Relaxed structures from a DFT study of the reaction H* + H* → H2(g) (recombinative desorption) at neighbouring atoms of two dimers in one row (Si-H and Si-H) on H-covered Si(001)-2×1, with one Ge atom in the nearest like top site that isn't bonded to the site

They can include metastable forms and reference structures, such as a clean host or a free molecule. Learned potentials proposed many of the starting structures, and made any amorphous part.

A slab (GeH48Si111), relaxed in r2SCAN+rVV10 with the first 64 atoms held:
160
Lattice="15.3748 0 0 0 15.3748 0 0 0 25" pbc="T T F"
H 1.922 0.789 6
H 5.766 0.789 6
H 9.609 0.789 6
H 13.453 0.789 6
H 1.922 3.055 6
H 5.766 3.055 6
H 9.609 3.055 6
H 13.453 3.055 6
H 1.922 4.633 6
H 5.766 4.633 6
H 9.609 4.633 6
H 13.453 4.633 6
H 1.922 6.899 6
H 5.766 6.899 6
H 9.609 6.899 6
H 13.453 6.899 6
H 1.922 8.476 6
H 5.766 8.476 6
H 9.609 8.476 6
H 13.453 8.476 6
H 1.922 10.742 6
H 5.766 10.742 6
H 9.609 10.742 6
H 13.453 10.742 6
H 1.922 12.32 6
H 5.766 12.32 6
H 9.609 12.32 6
H 13.453 12.32 6
H 1.922 14.586 6
H 5.766 14.586 6
H 9.609 14.586 6
H 13.453 14.586 6
Si 1.922 1.922 6.968
Si 5.766 1.922 6.968
Si 9.609 1.922 6.968
Si 13.453 1.922 6.968
Si 1.922 5.766 6.968
Si 5.766 5.766 6.968
Si 9.609 5.766 6.968
Si 13.453 5.766 6.968
Si 1.922 9.609 6.968
Si 5.766 9.609 6.968
Si 9.609 9.609 6.968
Si 13.453 9.609 6.968
Si 1.922 13.453 6.968
Si 5.766 13.453 6.968
Si 9.609 13.453 6.968
Si 13.453 13.453 6.968
Si 0 1.922 8.327
Si 3.844 1.922 8.327
Si 7.687 1.922 8.327
Si 11.531 1.922 8.327
Si 0 5.766 8.327
Si 3.844 5.766 8.327
Si 7.687 5.766 8.327
Si 11.531 5.766 8.327
Si 0 9.609 8.327
Si 3.844 9.609 8.327
Si 7.687 9.609 8.327
Si 11.531 9.609 8.327
Si 0 13.453 8.327
Si 3.844 13.453 8.327
Si 7.687 13.453 8.327
Si 11.531 13.453 8.327
Si 3.876 0 9.683
Si 7.655 0 9.685
Si 11.564 0 9.683
Si 15.342 0 9.683
Si 3.877 3.844 9.685
Si 7.654 3.844 9.685
Si 11.562 3.844 9.686
Si 15.341 3.844 9.684
Si 3.876 7.688 9.683
Si 7.655 7.687 9.684
Si 11.565 7.688 9.683
Si 15.342 7.688 9.683
Si 3.876 11.531 9.684
Si 7.654 11.531 9.684
Si 11.565 11.531 9.683
Si 15.342 11.531 9.684
Si 1.922 0 10.958
Si 9.611 0 10.959
Si 1.922 3.844 10.958
Si 9.607 3.844 10.962
Si 1.922 7.687 10.958
Si 9.611 7.687 10.959
Si 1.922 11.531 10.958
Si 9.61 11.531 10.956
Si 5.765 -0.001 11.125
Si 13.454 -0.001 11.124
Si 5.766 3.844 11.127
Si 13.452 3.844 11.127
Si 5.765 7.688 11.125
Si 13.454 7.688 11.124
Si 5.765 11.531 11.125
Si 13.453 11.531 11.125
Si 1.921 1.922 12.273
Si 9.608 1.921 12.278
Si 1.921 5.766 12.273
Si 9.608 5.767 12.277
Si 1.922 9.609 12.273
Si 9.61 9.61 12.273
Si 1.922 13.453 12.274
Si 9.61 13.452 12.273
Si 5.763 1.919 12.527
Si 13.453 1.92 12.526
Si 5.763 5.768 12.527
Si 13.453 5.768 12.526
Si 5.765 9.61 12.527
Si 13.453 9.609 12.527
Si 5.765 13.452 12.527
Si 13.453 13.453 12.527
Si 0.108 1.921 13.767
Si 3.733 1.921 13.767
Si 7.793 1.9 13.765
Si 11.424 1.919 13.769
Si 0.108 5.766 13.767
Si 3.733 5.766 13.767
Si 7.793 5.787 13.764
Si 11.424 5.768 13.769
Si 0.109 9.609 13.766
Si 3.734 9.609 13.767
Si 7.796 9.615 13.765
Si 11.422 9.61 13.767
Si 7.796 13.448 13.765
Si 0.109 13.453 13.767
Si 3.734 13.453 13.767
Si 11.422 13.452 13.766
Si 0.717 0 14.987
Si 3.125 0 14.987
Si 0.716 3.844 14.986
Si 3.125 3.844 14.987
Ge 8.401 3.844 15.023
Si 10.847 3.844 14.994
Si 0.717 7.688 14.986
Si 3.125 7.688 14.987
Si 8.404 7.699 14.988
Si 10.812 7.69 14.988
Si 0.718 11.531 14.986
Si 3.126 11.531 14.987
Si 8.406 11.531 14.986
Si 10.814 11.531 14.987
Si 8.403 15.363 14.988
Si 10.812 15.372 14.989
H 0.181 0 16.38
H 3.661 0 16.381
H 0.18 3.844 16.379
H 3.66 3.844 16.38
H 11.392 3.844 16.383
H 0.181 7.687 16.38
H 3.66 7.688 16.38
H 7.866 7.697 16.381
H 11.348 7.692 16.382
H 0.182 11.53 16.38
H 3.661 11.531 16.38
H 7.868 11.53 16.379
H 11.35 11.531 16.38
H 7.866 15.364 16.381
H 11.348 15.371 16.382
H 7.849 3.844 16.456
